Relaxed structures from a DFT study of Zn on C's site in SiC (P63mc)

They can include metastable forms and reference structures, such as a clean host or a free molecule. Learned potentials proposed many of the starting structures, and made any amorphous part.

A periodic cell (C47Si48Zn, charge -2), relaxed in r2SCAN:
96
Lattice="0 0 10.0772 9.2335 5.3309 0 0 10.6619 0" pbc="T T T"
Si 4.628 2.679 0.009
Si 0.001 5.316 0.003
Si 3.096 5.334 0.01
Si 6.169 5.337 0.003
Si 1.536 7.979 0.007
Si 4.606 8.009 0.007
Si 3.066 10.669 0.002
Si 6.138 10.667 0.006
Si 7.701 13.311 0.008
C 1.58 2.688 1.806
C 7.652 8.02 1.8
C 0.001 10.611 1.802
C 4.626 2.671 1.89
C 3.087 5.336 1.89
C 6.168 5.337 1.894
C 1.54 7.982 1.888
C 4.606 8.002 1.889
C 9.232 10.649 1.892
C 3.067 10.667 1.891
C 6.145 10.669 1.887
C 7.694 13.313 1.889
Si 9.229 7.105 2.32
Si 3.07 1.791 2.522
Si 1.547 4.427 2.522
Si 4.625 4.447 2.523
Si 0 7.095 2.525
Si 3.078 7.107 2.531
Si 6.161 7.125 2.52
Si 1.522 9.767 2.521
Si 4.606 9.779 2.524
Si 7.681 9.76 2.522
Si 6.154 12.438 2.531
Si 7.713 15.099 2.52
Zn 0.001 1.777 4.421
C 4.631 4.45 4.415
C 1.594 4.512 4.411
C 0.001 7.09 4.415
C 3.082 7.105 4.415
C 6.069 7.124 4.41
C 1.576 9.681 4.411
C 4.603 9.782 4.415
C 7.633 9.848 4.41
C 6.157 12.443 4.415
C 3.168 12.451 4.411
C 7.667 15.021 4.41
Si 6.181 5.344 5.02
Si 3.107 5.356 5.033
Si 1.551 7.952 5.031
Si 4.583 8.01 5.031
Si 9.232 10.637 5.021
Si 3.058 10.673 5.021
Si 6.124 10.692 5.032
Si 4.655 13.339 5.033
Si 7.689 13.29 5.032
Si 1.701 2.757 5.112
Si 7.538 8.094 5.108
Si 0.008 10.476 5.108
C 4.634 2.677 6.925
C 0.002 5.32 6.917
C 3.098 5.34 6.926
C 6.165 5.335 6.916
C 1.541 7.975 6.925
C 4.603 8.008 6.926
C 3.069 10.667 6.916
C 6.137 10.672 6.925
C 7.698 13.307 6.926
C 1.593 2.696 7.004
C 7.641 8.027 7.003
C 0.002 10.599 7.002
Si 1.533 0.893 7.547
Si 0.001 3.545 7.546
Si 7.705 6.223 7.545
Si 3.112 3.573 7.578
Si 1.547 6.204 7.554
Si 4.629 6.232 7.554
Si 0.004 8.846 7.578
Si 3.065 8.887 7.554
Si 6.125 8.906 7.578
Si 7.69 11.534 7.554
Si 4.607 11.563 7.554
Si 6.173 14.217 7.554
C 0.002 3.555 9.441
C 7.696 6.218 9.439
C 0.003 8.833 9.449
C 6.114 8.912 9.45
C 1.541 11.55 9.44
C 3.123 3.58 9.451
C 1.548 6.203 9.453
C 4.629 6.232 9.454
C 3.064 8.887 9.453
C 7.69 11.536 9.453
C 4.607 11.565 9.453
C 6.173 14.218 9.453
Si 1.566 2.68 10.038
Si 7.668 8.011 10.035
Si 0.001 10.629 10.036

A periodic cell (C47Si48Zn), relaxed in r2SCAN:
96
Lattice="0 0 10.0772 9.2335 5.3309 0 0 10.6619 0" pbc="T T T"
Si 0.005 5.324 0.014
Si 3.097 5.338 0.014
Si 6.162 5.331 0.015
Si 1.54 7.985 0.012
Si 4.613 8.004 0.02
Si 3.071 10.668 0.009
Si 6.15 10.664 0.021
Si 4.632 13.334 0.016
Si 7.699 13.31 0.009
C 1.601 2.696 1.797
C 7.68 7.999 1.841
C 9.231 15.916 1.79
C 0.005 5.318 1.905
C 3.094 5.342 1.896
C 6.164 5.332 1.905
C 1.543 7.985 1.901
C 4.624 7.999 1.903
C 3.071 10.665 1.903
C 6.16 10.651 1.907
C 4.634 13.328 1.901
C 7.696 13.306 1.892
Si 0.05 1.736 2.246
Si 3.078 1.792 2.517
Si 1.559 4.442 2.516
Si 4.622 4.444 2.528
Si 0 7.097 2.528
Si 3.087 7.115 2.529
Si 6.171 7.111 2.528
Si 7.702 9.745 2.526
Si 1.519 9.771 2.51
Si 4.61 9.775 2.53
Si 6.158 12.424 2.528
Si 7.697 15.083 2.509
Zn 0.056 1.785 4.363
C 3.112 1.8 4.418
C 4.611 4.452 4.422
C 1.599 4.565 4.412
C 6.117 7.109 4.434
C 3.086 7.155 4.419
C 7.696 9.748 4.434
C 1.498 9.787 4.418
C 4.593 9.784 4.426
C 6.146 12.4 4.419
C 9.222 12.43 4.422
C 7.609 14.997 4.408
Si 0.013 5.326 5.047
Si 6.141 5.32 5.047
Si 3.108 5.395 5.048
Si 1.525 7.989 5.047
Si 3.047 10.69 5.045
Si 4.635 13.333 5.047
Si 7.665 13.264 5.048
Si 1.71 2.867 5.141
Si 4.587 8.024 5.055
Si 6.127 10.655 5.056
Si 9.094 15.775 5.133
Si 7.515 8.047 5.225
C 0.002 5.328 6.933
C 6.154 5.331 6.934
C 3.093 5.351 6.934
C 1.538 7.991 6.93
C 4.609 8.011 6.942
C 3.069 10.669 6.928
C 6.145 10.661 6.941
C 4.63 13.333 6.932
C 7.69 13.308 6.933
C 1.587 2.707 7.007
C 7.655 8.014 7.044
C 9.216 15.957 6.985
Si 1.541 0.898 7.554
Si 0.012 3.564 7.581
Si 3.121 3.583 7.59
Si 1.547 6.216 7.569
Si 4.623 6.235 7.574
Si 7.682 6.209 7.588
Si 3.066 8.892 7.57
Si 6.119 8.908 7.616
Si 7.692 11.537 7.572
Si 4.61 11.561 7.569
Si 6.165 14.213 7.57
Si 9.232 14.174 7.582
C 1.54 0.889 9.44
C 0.003 8.84 9.444
C 0.008 3.558 9.459
C 3.128 3.581 9.454
C 1.549 6.211 9.465
C 4.631 6.233 9.466
C 7.693 6.212 9.46
C 3.073 8.888 9.466
C 6.133 8.901 9.477
C 7.695 11.536 9.464
C 4.616 11.557 9.466
C 6.172 14.215 9.464
Si 1.58 2.686 10.032
Si 0.002 10.622 10.028
Si 7.684 8.003 10.055

A periodic cell (C47Si48Zn, atomic moments summing to 1.2 μB), relaxed in r2SCAN:
96
Lattice="0 0 10.0772 9.2335 5.3309 0 0 10.6619 0" pbc="T T T"
Si 4.629 2.673 0.002
Si 0.002 5.324 0.001
Si 3.093 5.337 0.002
Si 6.165 5.335 0.004
Si 1.539 7.983 0.007
Si 4.608 8.005 0.007
Si 3.071 10.665 0.001
Si 6.144 10.668 0.007
Si 7.697 13.313 0.007
C 1.601 2.7 1.787
C 7.656 8.024 1.801
C 0.004 10.614 1.804
C 0.003 5.322 1.893
C 3.091 5.338 1.887
C 6.168 5.336 1.895
C 1.542 7.987 1.891
C 4.613 8.003 1.89
C 3.07 10.667 1.893
C 6.15 10.666 1.891
C 4.629 13.333 1.887
C 7.698 13.319 1.89
Si 0.023 1.791 2.232
Si 3.079 1.79 2.502
Si 1.553 4.436 2.502
Si 4.626 4.447 2.517
Si 0.002 7.1 2.52
Si 3.081 7.11 2.518
Si 6.163 7.121 2.509
Si 1.526 9.77 2.511
Si 4.609 9.779 2.519
Si 7.687 9.763 2.51
Si 6.158 12.438 2.518
Si 7.71 15.102 2.51
Zn 9.214 7.096 4.35
C 4.625 4.447 4.413
C 1.569 4.482 4.406
C 3.076 7.11 4.409
C 6.101 7.113 4.412
C 1.555 9.728 4.414
C 4.606 9.778 4.414
C 7.664 9.809 4.413
C 3.129 12.443 4.406
C 6.157 12.434 4.409
C 9.232 12.426 4.415
C 7.672 15.054 4.413
Si -0.001 5.321 5.036
Si 6.162 5.334 5.037
Si 3.104 5.356 5.037
Si 1.543 7.962 5.04
Si 4.581 8.008 5.038
Si 3.069 10.664 5.036
Si 6.129 10.682 5.039
Si 4.652 13.337 5.036
Si 7.687 13.29 5.038
Si 1.739 2.779 5.136
Si 7.492 8.104 5.167
Si 9.226 15.763 5.17
C 0 5.326 6.921
C 3.089 5.338 6.921
C 6.158 5.332 6.923
C 1.538 7.981 6.926
C 4.604 8.003 6.926
C 3.074 10.662 6.921
C 6.142 10.668 6.925
C 4.629 13.332 6.921
C 7.694 13.311 6.926
C 1.574 2.684 6.983
C 7.649 8.021 7.009
C 9.232 15.938 7.012
Si 3.118 3.576 7.577
Si 1.545 6.209 7.56
Si 4.623 6.229 7.56
Si 7.688 6.215 7.566
Si 0 8.835 7.592
Si 3.066 8.883 7.561
Si 6.115 8.908 7.59
Si 9.232 8.892 7.56
Si 1.546 11.543 7.561
Si 7.689 11.539 7.561
Si 4.611 11.559 7.56
Si 6.168 14.215 7.561
C 0.005 3.557 9.44
C 3.119 3.577 9.439
C 7.695 6.219 9.445
C 1.544 11.551 9.44
C 1.547 6.209 9.454
C 4.628 6.23 9.455
C 0.002 8.84 9.453
C 3.069 8.886 9.455
C 6.12 8.908 9.451
C 7.692 11.539 9.455
C 4.611 11.56 9.454
C 6.17 14.217 9.455
Si 1.573 2.684 10.021
Si 7.669 8.013 10.029
Si 0.002 10.63 10.031

A periodic cell (C47Si48Zn, charge +2), relaxed in r2SCAN:
96
Lattice="0 0 10.0772 9.2335 5.3309 0 0 10.6619 0" pbc="T T T"
Si 0.004 5.332 0.006
Si 6.157 5.331 0.017
Si 1.547 7.99 0.024
Si 4.61 8.001 0.021
Si 3.08 10.665 0.006
Si 6.154 10.672 0.023
Si 7.695 13.319 0.022
C 1.645 2.727 1.773
C 0.007 5.33 1.901
C 6.169 5.338 1.908
C 3.103 5.35 1.884
C 1.547 8.001 1.91
C 4.627 8.006 1.903
C 7.699 8.011 1.872
C 0.015 10.659 1.874
C 3.081 10.669 1.901
C 6.164 10.666 1.909
C 4.646 13.339 1.884
C 7.708 13.331 1.904
Si 0.11 1.842 2.181
Si 4.628 4.449 2.519
Si 1.57 4.47 2.484
Si 0.006 7.109 2.528
Si 3.088 7.122 2.522
Si 6.159 7.111 2.522
Si 1.542 9.78 2.526
Si 4.62 9.779 2.528
Si 7.701 9.772 2.525
Si 6.172 12.441 2.522
Si 3.116 12.452 2.483
Si 7.699 15.105 2.523
C 4.611 4.439 4.417
C 1.566 4.498 4.391
C 3.058 7.131 4.416
C 6.077 7.09 4.426
Zn 9.186 7.078 4.358
C 7.696 9.736 4.433
C 1.508 9.793 4.433
C 4.597 9.771 4.425
C 3.137 12.434 4.39
C 6.163 12.408 4.415
C 9.221 12.422 4.425
C 7.64 15.042 4.427
Si 3.104 5.373 5.044
Si 4.664 13.329 5.044
Si 1.81 2.823 5.066
Si 0.001 5.321 5.058
Si 6.13 5.315 5.062
Si 1.516 7.971 5.064
Si 4.558 8.012 5.061
Si 3.069 10.667 5.058
Si 6.121 10.656 5.064
Si 7.678 13.268 5.061
Si 7.399 8.068 5.232
Si 9.147 15.703 5.233
C 1.522 2.656 6.898
C 3.079 5.34 6.92
C 6.148 5.326 6.939
C 1.528 7.988 6.944
C 4.599 8 6.944
C 3.072 10.66 6.933
C 6.144 10.656 6.943
C 9.229 10.658 6.933
C 4.625 13.323 6.92
C 7.689 13.309 6.944
C 7.642 8.003 7.035
C 9.214 15.942 7.037
Si 3.116 3.576 7.548
Si 1.539 6.212 7.573
Si 4.615 6.225 7.576
Si 7.668 6.203 7.604
Si 3.063 8.882 7.579
Si 6.104 8.906 7.624
Si 9.22 8.897 7.56
Si 1.542 11.532 7.561
Si 7.685 11.537 7.58
Si 4.61 11.553 7.573
Si 6.16 14.21 7.577
Si 9.226 14.159 7.626
C 1.546 0.896 9.444
C 0.011 3.556 9.443
C 3.114 3.575 9.414
C 1.545 6.218 9.464
C 4.628 6.23 9.464
C 7.693 6.218 9.477
C 0.005 8.859 9.49
C 3.075 8.889 9.469
C 6.136 8.901 9.489
C 7.696 11.545 9.469
C 4.619 11.556 9.464
C 6.17 14.219 9.464
Si 1.587 2.693 9.999
Si 7.685 8.006 10.048
Si 0.004 10.648 10.05
Si 3.092 5.344 10.073
Si 4.635 13.333 10.073

A periodic cell (C47Si48Zn, charge +2, atomic moments summing to 1.1 μB), relaxed in r2SCAN:
96
Lattice="0 0 10.0772 9.2335 5.3309 0 0 10.6619 0" pbc="T T T"
Si 0.002 5.331 -0.001
Si 3.091 5.341 0.004
Si 6.157 5.33 0
Si 1.544 7.985 0.004
Si 4.608 8 0.002
Si 6.15 10.67 0.003
Si 4.632 13.332 0.004
Si 7.693 13.316 0.003
C 1.579 2.689 1.825
C 7.658 8.014 1.826
C 9.229 15.949 1.826
C 0.002 5.324 1.893
C 3.087 5.338 1.888
C 6.16 5.332 1.892
C 1.538 7.992 1.891
C 4.613 8.001 1.887
C 3.073 10.665 1.893
C 6.152 10.66 1.889
C 4.627 13.33 1.889
C 7.696 13.318 1.887
Si 0.001 1.776 2.153
Si 4.62 4.444 2.515
Si 1.551 4.453 2.502
Si 3.078 7.112 2.51
Si 6.144 7.108 2.499
Si 1.534 9.769 2.496
Si 4.611 9.774 2.514
Si 7.69 9.771 2.496
Si 3.09 12.444 2.501
Si 6.157 12.434 2.51
Si 9.232 12.434 2.515
Si 7.688 15.09 2.5
Zn 0.058 1.787 4.354
C 4.619 4.444 4.411
C 1.574 4.503 4.405
C 3.073 7.132 4.404
C 6.105 7.098 4.406
C 1.527 9.784 4.406
C 4.604 9.776 4.413
C 7.701 9.758 4.406
C 3.132 12.442 4.405
C 6.164 12.416 4.404
C 9.229 12.428 4.413
C 7.652 15.049 4.406
Si 0.011 5.329 5.049
Si 6.141 5.319 5.048
Si 3.109 5.371 5.043
Si 1.532 7.967 5.048
Si 4.569 8.016 5.046
Si 3.076 10.672 5.048
Si 6.124 10.67 5.048
Si 4.66 13.334 5.044
Si 7.682 13.271 5.045
Si 1.813 2.838 5.164
Si 7.421 8.102 5.174
Si 9.175 15.694 5.175
C 0.003 5.33 6.924
C 3.09 5.342 6.925
C 6.154 5.329 6.925
C 1.54 7.991 6.926
C 4.61 8.002 6.926
C 3.078 10.664 6.924
C 6.152 10.663 6.925
C 4.631 13.331 6.925
C 7.696 13.315 6.926
C 1.577 2.688 6.987
C 7.677 8.001 6.979
C 9.228 15.967 6.983
Si 0.01 3.571 7.563
Si 3.127 3.581 7.59
Si 1.548 6.214 7.565
Si 4.621 6.228 7.567
Si 7.675 6.205 7.572
Si 0.001 8.834 7.59
Si 3.071 8.887 7.566
Si 6.116 8.909 7.588
Si 1.557 11.548 7.561
Si 7.694 11.541 7.566
Si 4.616 11.558 7.565
Si 6.166 14.212 7.566
C 0.003 3.556 9.443
C 7.694 6.218 9.446
C 1.542 11.55 9.442
C 3.112 3.573 9.456
C 1.545 6.213 9.456
C 4.626 6.228 9.455
C 0.003 8.853 9.453
C 3.073 8.887 9.455
C 6.133 8.9 9.451
C 7.695 11.543 9.455
C 4.615 11.557 9.455
C 6.167 14.217 9.455
Si 1.568 2.682 10.018
Si 7.672 8.009 10.02
Si 0 10.632 10.02
Si 3.079 10.662 10.076

A periodic cell (C47Si48Zn, charge +4), relaxed in r2SCAN:
96
Lattice="0 0 10.0772 9.2335 5.3309 0 0 10.6619 0" pbc="T T T"
Si 6.139 5.321 0.004
Si 0.001 5.351 0.003
Si 3.096 10.652 0.003
C 1.549 2.671 1.907
C 4.618 2.667 1.878
C 0 5.335 1.889
C 3.08 5.331 1.878
C 6.151 5.328 1.889
C 1.537 7.994 1.877
C 4.615 7.999 1.877
C 7.684 8.001 1.907
C 3.081 10.659 1.889
C 6.153 10.661 1.877
C 7.695 13.324 1.878
C 9.232 15.981 1.907
Si 9.232 7.107 2.279
Si 4.611 4.439 2.507
Si 1.543 4.469 2.493
Si 3.076 7.109 2.494
Si 6.128 7.098 2.493
Si 1.559 9.755 2.492
Si 4.62 9.77 2.507
Si 7.689 9.8 2.492
Si 3.103 12.428 2.493
Si 6.154 12.437 2.494
Si 9.232 12.444 2.507
Si 7.672 15.085 2.493
C 4.62 4.445 4.408
C 1.552 4.492 4.39
C 3.077 7.112 4.393
C 6.105 7.094 4.391
C 1.577 9.739 4.39
C 4.612 9.774 4.409
C 7.683 9.824 4.39
C 3.127 12.425 4.39
C 6.157 12.434 4.393
C 9.232 12.435 4.409
C 7.657 15.067 4.392
Si 0.001 5.346 5.048
Si 6.144 5.324 5.05
Si 3.117 5.369 5.04
Si 1.55 7.944 5.041
Si 4.563 8.012 5.039
Si 3.091 10.654 5.047
Si 6.115 10.698 5.041
Si 4.668 13.342 5.04
Si 7.681 13.273 5.039
Si 1.878 2.861 5.065
Si 7.362 8.189 5.059
Si 0 10.277 5.06
Zn 0.003 1.779 5.709
C 0 0.009 6.923
C 1.533 2.661 6.923
C 0.001 5.348 6.923
C 3.078 5.336 6.919
C 6.142 5.323 6.924
C 1.542 7.996 6.92
C 4.614 7.994 6.919
C 7.703 7.992 6.924
C 3.092 10.653 6.922
C 6.157 10.665 6.92
C 4.621 13.324 6.919
C 7.691 13.326 6.919
Si 0.001 3.631 7.607
Si 3.13 3.584 7.574
Si 1.546 6.224 7.567
Si 4.612 6.223 7.567
Si 7.63 6.182 7.608
Si 0 8.83 7.573
Si 3.08 8.878 7.567
Si 6.11 8.911 7.572
Si 1.606 11.512 7.607
Si 4.625 11.553 7.567
Si 7.69 11.555 7.567
Si 6.156 14.209 7.567
C 6.156 3.554 9.45
C 1.539 6.221 9.449
C 4.617 6.219 9.45
C 3.08 8.886 9.449
C 4.619 11.549 9.449
C 7.697 11.551 9.449
C 0.002 3.559 9.465
C 3.078 3.554 9.452
C 7.692 6.217 9.466
C 0 8.887 9.451
C 6.159 8.884 9.45
C 1.544 11.548 9.465
Si 1.546 2.669 10.056
Si 3.077 5.341 10.072
Si 1.547 7.994 10.071
Si 4.61 7.991 10.072
Si 7.688 8 10.055
Si 0 10.654 10.056
Si 6.157 10.67 10.071
Si 4.625 13.321 10.072
Si 7.687 13.324 10.072

A periodic cell (C47Si48Zn, charge +1, atomic moments summing to 0.6 μB), relaxed in r2SCAN:
96
Lattice="0 0 10.0772 9.2335 5.3309 0 0 10.6619 0" pbc="T T T"
Si 0.005 5.322 0.006
Si 3.095 5.337 0.004
Si 6.161 5.328 0.013
Si 1.544 7.983 0.018
Si 4.611 8 0.013
Si 3.077 10.662 0.007
Si 6.151 10.663 0.015
Si 4.635 13.331 0.005
Si 7.698 13.31 0.015
C 1.619 2.708 1.781
C 7.669 8.011 1.823
C 0.003 10.625 1.827
C 0.006 5.32 1.9
C 3.098 5.343 1.89
C 6.167 5.331 1.903
C 1.542 7.994 1.905
C 4.62 8.001 1.896
C 3.074 10.665 1.901
C 6.159 10.657 1.903
C 4.64 13.33 1.89
C 7.702 13.318 1.898
Si 0.053 1.807 2.209
Si 3.095 1.79 2.498
Si 1.563 4.446 2.498
Si 4.626 4.442 2.521
Si 0.003 7.098 2.525
Si 3.083 7.115 2.52
Si 6.161 7.11 2.511
Si 1.525 9.78 2.514
Si 4.613 9.774 2.524
Si 7.698 9.752 2.511
Si 6.166 12.43 2.52
Si 7.702 15.097 2.514
Zn 0.027 1.761 4.343
C 4.614 4.437 4.417
C 1.579 4.5 4.403
C 3.066 7.133 4.413
C 6.086 7.089 4.418
C 7.705 9.721 4.423
C 1.503 9.8 4.426
C 4.6 9.77 4.421
C 3.143 12.439 4.403
C 6.168 12.402 4.413
C 9.226 12.419 4.421
C 7.642 15.034 4.42
Si 0.011 5.311 5.049
Si 3.102 5.368 5.043
Si 3.068 10.674 5.05
Si 4.661 13.323 5.044
Si 1.783 2.81 5.123
Si 6.135 5.312 5.051
Si 1.52 7.976 5.055
Si 4.569 8.009 5.052
Si 6.132 10.648 5.054
Si 7.681 13.267 5.053
Si 7.446 8.033 5.205
Si 9.136 15.739 5.215
C 0.002 5.321 6.928
C 3.089 5.339 6.925
C 6.154 5.323 6.933
C 1.535 7.985 6.935
C 4.605 7.999 6.935
C 3.074 10.659 6.929
C 6.149 10.655 6.934
C 4.633 13.324 6.925
C 7.695 13.305 6.937
C 1.571 2.68 6.969
C 7.656 7.999 7.019
C 9.221 15.942 7.028
Si 0.005 3.559 7.567
Si 3.123 3.575 7.574
Si 1.545 6.207 7.569
Si 4.621 6.224 7.572
Si 7.676 6.201 7.596
Si 3.067 8.882 7.572
Si 6.114 8.902 7.605
Si 1.549 11.543 7.566
Si 7.692 11.532 7.572
Si 4.614 11.552 7.568
Si 6.167 14.207 7.572
Si 9.232 14.158 7.611
C 0.009 3.552 9.445
C 3.125 3.576 9.436
C 1.546 11.55 9.445
C 1.548 6.21 9.462
C 4.63 6.227 9.461
C 7.693 6.212 9.464
C 0.004 8.844 9.469
C 3.072 8.884 9.464
C 6.131 8.899 9.464
C 7.696 11.536 9.463
C 4.617 11.553 9.462
C 6.173 14.213 9.462
Si 1.585 2.686 10.015
Si 7.676 8.005 10.038
Si 0.003 10.632 10.04

A periodic cell (C47Si48Zn, charge +1, atomic moments summing to 1.7 μB), relaxed in r2SCAN:
96
Lattice="0 0 10.0772 9.2335 5.3309 0 0 10.6619 0" pbc="T T T"
Si 0.001 5.329 0.01
Si 3.087 5.34 0.015
Si 6.157 5.332 0.011
Si 1.542 7.985 0.014
Si 4.605 8.001 0.014
Si 3.076 10.664 0.01
Si 6.147 10.67 0.013
Si 4.629 13.331 0.015
Si 7.693 13.315 0.014
C 1.576 2.687 1.844
C 7.655 8.018 1.841
C 9.232 15.948 1.841
C 4.624 2.669 1.898
C 0 5.325 1.902
C 3.085 5.335 1.898
C 6.16 5.333 1.903
C 1.539 7.988 1.897
C 4.61 8.001 1.897
C 3.073 10.665 1.902
C 6.148 10.666 1.897
C 7.695 13.319 1.897
Si 9.231 7.107 2.204
Si 1.546 4.449 2.518
Si 4.618 4.443 2.528
Si -0.001 7.103 2.528
Si 3.077 7.108 2.527
Si 6.144 7.111 2.519
Si 1.539 9.761 2.517
Si 4.612 9.775 2.527
Si 7.684 9.78 2.517
Si 3.087 12.442 2.518
Si 6.155 12.438 2.527
Si 7.692 15.092 2.519
C 4.625 4.447 4.423
C 1.569 4.495 4.416
C 3.079 7.109 4.417
C 6.095 7.11 4.417
Zn 9.232 7.107 4.416
C 1.573 9.715 4.415
C 4.608 9.777 4.422
C 7.661 9.831 4.415
C 3.139 12.437 4.416
C 6.157 12.438 4.417
C 9.232 12.429 4.422
C 7.666 15.051 4.417
Si 0 5.33 5.051
Si 6.158 5.332 5.052
Si 3.11 5.359 5.053
Si 1.547 7.949 5.053
Si 4.575 8.011 5.051
Si 3.078 10.661 5.051
Si 6.119 10.692 5.053
Si 4.657 13.341 5.053
Si 7.686 13.284 5.051
Si 1.793 2.811 5.157
Si 7.444 8.145 5.154
Si 0.005 10.369 5.154
C 0.001 5.329 6.933
C 3.088 5.338 6.937
C 6.157 5.331 6.933
C 1.54 7.984 6.937
C 4.607 8.001 6.936
C 3.077 10.663 6.933
C 6.146 10.669 6.937
C 4.628 13.332 6.937
C 7.694 13.316 6.936
C 1.57 2.683 6.997
C 7.665 8.014 6.995
C 0.001 10.627 6.994
Si 0.001 3.566 7.569
Si 3.12 3.578 7.596
Si 1.545 6.212 7.573
Si 4.623 6.228 7.573
Si 7.686 6.214 7.568
Si 0.002 8.84 7.594
Si 3.07 8.885 7.572
Si 6.118 8.908 7.594
Si 1.55 11.544 7.569
Si 7.691 11.542 7.572
Si 4.613 11.558 7.573
Si 6.166 14.216 7.573
C 0.002 3.556 9.456
C 3.109 3.571 9.468
C 1.544 6.212 9.465
C 4.624 6.227 9.465
C 7.693 6.218 9.454
C 0.001 8.852 9.465
C 3.07 8.888 9.464
C 6.128 8.902 9.465
C 7.694 11.542 9.464
C 1.542 11.551 9.455
C 4.613 11.558 9.465
C 6.166 14.218 9.465
Si 1.562 2.679 10.039
Si 7.671 8.009 10.036
Si 0 10.635 10.036

A periodic cell (C47Si48Zn, charge +3, atomic moments summing to 0.6 μB), relaxed in r2SCAN:
96
Lattice="0 0 10.0772 9.2335 5.3309 0 0 10.6619 0" pbc="T T T"
Si 3.087 5.342 -0.001
Si 6.154 5.329 0.002
Si 1.546 7.984 0.005
Si 4.606 7.998 0.005
Si 6.15 10.673 0.004
Si 4.632 13.328 -0.001
Si 7.691 13.316 0.006
C 1.597 2.699 1.812
C 7.662 8.02 1.832
C 0.004 10.621 1.833
C 0.002 5.329 1.893
C 3.088 5.336 1.886
C 6.162 5.334 1.895
C 1.541 7.992 1.89
C 4.617 8.001 1.891
C 3.077 10.664 1.892
C 6.154 10.664 1.89
C 4.627 13.332 1.886
C 7.699 13.324 1.891
Si 0.023 1.791 2.093
Si 4.621 4.444 2.509
Si 1.549 4.454 2.486
Si 0.002 7.106 2.512
Si 3.08 7.111 2.503
Si 6.15 7.11 2.495
Si 1.544 9.766 2.495
Si 4.616 9.775 2.512
Si 7.691 9.781 2.494
Si 3.093 12.441 2.486
Si 6.159 12.438 2.503
Si 7.694 15.097 2.496
Zn 9.196 7.083 4.308
C 4.622 4.444 4.408
C 1.538 4.457 4.395
C 3.076 7.114 4.399
C 6.139 7.1 4.405
C 1.553 9.768 4.403
C 4.611 9.774 4.41
C 7.696 9.786 4.403
C 3.091 12.428 4.395
C 6.158 12.431 4.399
C 9.232 12.432 4.41
C 7.681 15.092 4.405
Si 3.11 5.355 5.045
Si 4.574 8.013 5.048
Si 4.653 13.342 5.045
Si 7.689 13.281 5.048
Si 0 5.339 5.054
Si 6.147 5.325 5.057
Si 1.54 7.954 5.051
Si 3.086 10.656 5.054
Si 6.119 10.684 5.051
Si 1.843 2.84 5.184
Si 7.383 8.172 5.213
Si 9.231 15.634 5.215
C 0 5.334 6.926
C 3.081 5.336 6.92
C 6.152 5.327 6.928
C 1.54 7.989 6.927
C 4.609 7.997 6.925
C 3.082 10.659 6.926
C 6.151 10.665 6.926
C 4.624 13.326 6.92
C 7.692 13.319 6.926
C 1.545 2.667 6.969
C 7.675 8.005 6.999
C 9.232 15.968 7.001
Si 3.129 3.583 7.582
Si 1.543 6.215 7.569
Si 4.619 6.225 7.569
Si 7.671 6.204 7.579
Si 0 8.825 7.599
Si 3.073 8.882 7.57
Si 6.106 8.913 7.598
Si 9.232 8.912 7.572
Si 1.563 11.533 7.572
Si 7.691 11.545 7.57
Si 4.616 11.554 7.568
Si 6.163 14.213 7.569
C 0.004 3.558 9.446
C 3.109 3.571 9.444
C 1.546 11.55 9.447
C 1.544 6.213 9.455
C 4.624 6.226 9.456
C 7.694 6.218 9.452
C 0.002 8.852 9.461
C 3.073 8.886 9.456
C 6.13 8.902 9.459
C 7.694 11.544 9.456
C 4.615 11.556 9.455
C 6.166 14.217 9.456
Si 1.571 2.683 10.007
Si 7.672 8.011 10.016
Si 0.002 10.634 10.017
Si 0.002 5.335 10.076
Si 3.083 10.66 10.076

A periodic cell (C47Si48Zn, charge +4), relaxed in r2SCAN:
96
Lattice="0 0 10.0772 9.2335 5.3309 0 0 10.6619 0" pbc="T T T"
Si 3.083 5.345 0.002
Si 6.149 5.326 -0.001
Si 1.549 7.986 0.001
Si 4.604 7.993 0.002
Si 6.152 10.675 0.001
Si 4.632 13.323 0.002
Si 7.686 13.317 0.003
C 1.569 2.682 1.865
C 4.622 2.668 1.887
C 0.001 5.331 1.892
C 3.084 5.333 1.887
C 6.156 5.331 1.894
C 1.539 7.991 1.884
C 4.615 7.999 1.887
C 7.667 8.012 1.865
C 0 10.628 1.865
C 3.079 10.661 1.892
C 6.152 10.662 1.884
C 7.697 13.323 1.887
Si 0.002 1.776 2.053
Si 4.615 4.441 2.51
Si 1.545 4.464 2.494
Si 0 7.109 2.51
Si 3.078 7.109 2.499
Si 6.134 7.102 2.495
Si 1.555 9.757 2.492
Si 4.618 9.772 2.51
Si 7.689 9.795 2.492
Si 3.1 12.431 2.493
Si 6.156 12.437 2.499
Si 7.679 15.087 2.495
C 4.623 4.445 4.409
C 1.543 4.468 4.398
C 0 7.103 4.409
C 3.079 7.112 4.396
C 6.133 7.1 4.401
Zn 9.222 7.102 4.383
C 1.566 9.755 4.397
C 4.614 9.774 4.409
C 7.693 9.804 4.397
C 3.102 12.427 4.397
C 6.158 12.434 4.395
C 7.677 15.087 4.402
Si 4.566 8.017 5.049
Si 4.662 13.345 5.05
Si 7.688 13.271 5.049
Si 0.002 5.345 5.058
Si 6.146 5.324 5.061
Si 3.118 5.36 5.05
Si 1.546 7.942 5.052
Si 3.092 10.654 5.057
Si 6.112 10.695 5.052
Si 1.888 2.866 5.19
Si 7.342 8.206 5.19
Si 0.007 10.25 5.191
C 0.001 5.337 6.927
C 3.082 5.336 6.926
C 6.151 5.327 6.928
C 1.542 7.991 6.926
C 4.612 7.996 6.925
C 3.085 10.658 6.926
C 6.153 10.666 6.926
C 4.624 13.327 6.926
C 7.692 13.321 6.925
C 1.543 2.667 6.966
C 7.693 8 6.965
C 0.003 10.659 6.965
Si 0.002 3.587 7.567
Si 3.132 3.584 7.592
Si 1.544 6.216 7.571
Si 4.619 6.225 7.571
Si 7.669 6.204 7.566
Si 0.001 8.827 7.59
Si 3.075 8.883 7.57
Si 6.108 8.914 7.59
Si 1.569 11.534 7.567
Si 7.693 11.547 7.57
Si 4.617 11.555 7.571
Si 6.162 14.214 7.571
C 0.002 3.558 9.449
C 7.693 6.218 9.447
C 1.545 11.548 9.449
C 3.099 3.565 9.463
C 1.542 6.216 9.455
C 4.622 6.223 9.456
C 0 8.864 9.46
C 3.076 8.886 9.454
C 6.138 8.895 9.461
C 7.695 11.546 9.454
C 4.616 11.553 9.454
C 6.162 14.216 9.456
Si 1.559 2.676 10.01
Si 7.676 8.007 10.01
Si 0.001 10.64 10.01
Si 0.001 5.34 10.076
Si 3.087 10.657 10.076
